Relaxed point defects in Hg2Ta2O7 (Fd-3m)

Each is one defect in a periodic cell, named by the atoms that it adds and removes. Nearby atoms may have rearranged, and its site needn't be the most stable one. Unless it was free, the lattice is the bulk crystal's, which may come from another functional.

Zr in place of one Ta atom (Hg16O56Ta15Zr, charge +1), loosely relaxed in r2SCAN:
88
Lattice="0 10.4822 0 -10.4822 0 0 0 0 10.4822" pbc="T T T"
Hg -5.213 0.012 0.04
Ta -7.829 2.654 0.011
Hg -2.917 2.878 0.014
Ta -5.275 5.352 0.033
O -1.353 1.295 0.078
Ta -2.554 7.886 0.084
Zr -10.236 10.381 0.189
O -6.582 4.041 0.694
O -1.159 9.038 0.887
O -8.683 9.342 1.103
O -9.259 3.269 1.235
O -3.965 4.559 1.307
O -1.968 6.43 1.289
O -9.25 6.359 1.399
O -5.866 6.619 1.405
O -4.08 1.224 1.467
O -7.215 1.42 1.458
O -3.813 8.53 1.477
O -1.407 3.702 1.881
O -6.356 9.305 2.105
O -9.755 0.855 2.252
Ta -7.861 10.402 2.532
Ta -0.016 2.68 2.631
Ta -2.652 5.21 2.649
Hg -5.298 2.6 2.681
Hg -7.855 5.222 2.658
Hg -0.003 7.775 2.655
Ta -5.179 7.89 2.719
Hg -2.657 10.46 2.672
O -3.872 6.508 3.391
O -1.172 5.714 3.802
O -1.289 1.807 3.868
O -3.267 3.851 3.919
O -8.612 9.247 3.925
O -6.739 0.713 4.025
O -9.69 3.699 3.951
O -6.526 3.965 3.97
O -6.548 7.236 3.972
O -1.335 9.132 3.988
O -4.551 9.153 4.127
O -9.152 6.51 4.54
O -3.969 1.286 4.624
Ta -7.897 7.887 5.247
Ta -5.353 0.049 5.262
Hg -7.826 2.646 5.329
Ta -2.603 2.57 5.253
Ta -10.478 5.253 5.292
Hg -5.233 5.268 5.279
Hg -2.625 7.899 5.295
Hg -0.034 10.458 5.29
O -1.228 3.843 5.831
O -6.65 9.235 5.957
O -9.09 4.533 6.49
O -0.713 6.518 6.496
O -9.28 8.516 6.481
O -9.179 1.307 6.56
O -1.904 1.266 6.567
O -5.914 1.399 6.612
O -3.853 3.306 6.552
O -7.209 6.614 6.57
O -3.928 6.59 6.585
O -4.065 9.897 6.715
O -6.448 4.052 7.22
O -1.379 9.185 7.233
Ta -7.882 5.268 7.849
Hg -7.834 0.041 7.92
Ta -2.708 0.012 7.878
Hg -10.464 2.633 7.885
Ta -5.192 2.698 7.887
Hg -2.589 5.31 7.869
Hg -5.22 7.901 7.872
Ta -0.015 7.915 7.9
O -9.249 6.502 8.466
O -3.779 1.479 8.606
O -8.471 3.918 9.128
O -1.221 4.072 9.06
O -9.744 9.126 9.12
O -6.385 9.283 9.117
O -1.12 0.749 9.198
O -4.545 4.11 9.156
O -1.352 7.22 9.166
O -6.39 2.048 9.274
O -6.659 6.066 9.262
O -3.16 9.327 9.358
O -8.953 1.256 9.765
O -3.989 6.701 9.885
Hg -7.788 7.718 10.424
Hg -0.001 5.217 10.47

Zr in place of one Ta atom (Hg16O56Ta15Zr, charge +3, atomic moments summing to 1.8 μB), loosely relaxed in r2SCAN:
88
Lattice="0 10.4822 0 -10.4822 0 0 0 0 10.4822" pbc="T T T"
O -1.465 1.102 0.047
Ta -7.842 2.655 -0.001
Hg -5.191 0.039 0.053
Ta -5.265 5.346 0.07
Ta -2.56 7.891 0.078
Zr -10.132 10.317 0.207
O -6.598 4.038 0.683
O -1.148 9.065 0.871
O -8.626 9.255 1.086
O -9.281 3.271 1.207
O -3.981 4.594 1.342
O -9.158 6.421 1.331
O -1.924 6.424 1.265
O -4.025 1.302 1.442
O -7.217 1.398 1.411
O -5.872 6.608 1.451
O -3.788 8.539 1.497
O -1.406 3.664 1.859
O -6.323 9.314 2.086
O -9.732 0.815 2.233
Ta -7.803 10.408 2.549
Ta -0.004 2.646 2.626
Ta -2.616 5.212 2.643
Hg -5.274 2.623 2.679
Hg -7.82 5.234 2.671
Hg -0.007 7.795 2.671
Ta -5.148 7.879 2.739
Hg -2.662 10.476 2.69
O -3.832 6.518 3.387
O -1.132 5.728 3.776
O -1.281 1.802 3.877
O -9.675 3.695 3.924
O -3.232 3.864 3.926
O -8.6 9.237 3.897
O -6.74 0.736 4.002
O -6.508 3.958 3.979
O -6.52 7.258 4.009
O -1.348 9.133 4.001
O -4.572 9.179 4.135
O -9.132 6.51 4.518
O -3.969 1.293 4.647
Ta -5.373 0.067 5.249
Ta -2.597 2.58 5.26
Hg -7.828 2.66 5.324
Ta -10.466 5.254 5.274
Hg -5.225 5.263 5.279
Ta -7.902 7.899 5.253
Hg -2.616 7.882 5.287
Hg -0.041 10.468 5.276
O -1.2 3.836 5.833
O -6.707 9.295 5.978
O -9.201 1.332 6.545
O -9.07 4.548 6.481
O -0.707 6.503 6.487
O -9.32 8.518 6.458
O -1.925 1.26 6.592
O -5.936 1.444 6.592
O -3.841 3.314 6.569
O -3.915 6.578 6.565
O -7.219 6.661 6.612
O -4.154 9.855 6.729
O -6.423 4.115 7.281
O -1.412 9.191 7.26
Hg -10.452 2.652 7.839
Ta -2.788 10.477 7.822
Hg -7.85 0.042 7.902
Ta -5.209 2.705 7.885
Ta -7.91 5.286 7.852
Hg -2.588 5.284 7.856
Hg -5.241 7.84 7.867
Ta -0.038 7.908 7.882
O -9.294 6.489 8.484
O -3.795 1.481 8.617
O -8.489 3.92 9.12
O -1.252 3.976 9.077
O -9.721 9.113 9.107
O -4.555 4.122 9.181
O -1.373 7.208 9.156
O -6.427 9.215 9.189
O -1.157 0.704 9.252
O -6.419 2.024 9.255
O -6.728 6.147 9.344
O -3.151 9.355 9.373
O -9.013 1.269 9.743
O -4.014 6.724 9.897
Hg -7.731 7.718 10.449
Hg -2.903 2.915 10.466
Hg -10.478 5.21 10.454

Zr in place of one Ta atom (Hg16O56Ta15Zr, charge +2, atomic moments summing to 0.9 μB), loosely relaxed in r2SCAN:
88
Lattice="0 10.4822 0 -10.4822 0 0 0 0 10.4822" pbc="T T T"
Hg -5.207 0.03 0.029
O -1.452 1.143 0.028
Ta -7.848 2.665 0.014
Hg -0.006 5.216 -0.001
Ta -5.27 5.347 0.032
Ta -2.558 7.898 0.074
Zr -10.137 10.323 0.233
O -6.57 4.027 0.69
O -1.188 9.111 0.874
O -8.658 9.299 1.132
O -9.244 3.287 1.265
O -3.964 4.579 1.318
O -1.943 6.45 1.289
O -4.041 1.275 1.433
O -7.219 1.397 1.416
O -9.252 6.38 1.409
O -5.88 6.621 1.398
O -3.816 8.533 1.463
O -1.403 3.67 1.861
O -6.341 9.322 2.102
O -9.743 0.857 2.269
Ta -2.635 5.216 2.639
Ta -7.837 10.409 2.552
Hg -5.278 2.626 2.664
Ta -0.005 2.675 2.659
Hg -7.857 5.232 2.664
Hg -0.008 7.77 2.668
Ta -5.178 7.886 2.71
Hg -2.667 10.465 2.685
O -3.857 6.516 3.376
O -1.159 5.706 3.802
O -1.281 1.803 3.896
O -3.25 3.859 3.92
O -8.605 9.25 3.929
O -6.741 0.751 4.011
O -9.681 3.698 3.979
O -6.516 3.971 3.96
O -6.541 7.239 3.974
O -1.327 9.116 3.984
O -4.548 9.165 4.106
O -3.959 1.288 4.626
O -9.143 6.506 4.561
Ta -5.366 0.055 5.222
Ta -7.892 7.889 5.25
Ta -2.606 2.587 5.258
Hg -7.813 2.669 5.338
Ta -10.476 5.26 5.298
Hg -5.229 5.268 5.273
Hg -2.623 7.879 5.283
Hg -0.028 10.459 5.289
O -1.232 3.851 5.861
O -6.654 9.251 5.939
O -9.103 4.528 6.51
O -0.711 6.527 6.507
O -9.276 8.528 6.485
O -9.173 1.315 6.581
O -1.909 1.274 6.59
O -5.908 1.391 6.598
O -3.86 3.31 6.558
O -7.202 6.628 6.584
O -3.925 6.585 6.574
O -4.097 9.847 6.676
O -6.463 4.041 7.218
O -1.372 9.204 7.253
Hg -10.438 2.664 7.849
Ta -2.769 10.475 7.806
Hg -7.821 0.039 7.91
Ta -5.216 2.686 7.882
Ta -7.884 5.273 7.852
Hg -2.59 5.296 7.863
Hg -5.239 7.879 7.87
Ta -0.012 7.922 7.9
O -9.249 6.508 8.478
O -3.795 1.463 8.605
O -8.488 3.943 9.147
O -1.243 3.998 9.085
O -9.713 9.124 9.136
O -6.4 9.279 9.12
O -6.439 2.032 9.248
O -4.545 4.098 9.156
O -1.339 7.219 9.176
O -1.164 0.715 9.263
O -6.642 6.057 9.254
O -3.14 9.34 9.343
O -9.057 1.31 9.783
O -3.977 6.7 9.877
Hg -7.765 7.687 10.425
Hg -2.917 2.917 10.473
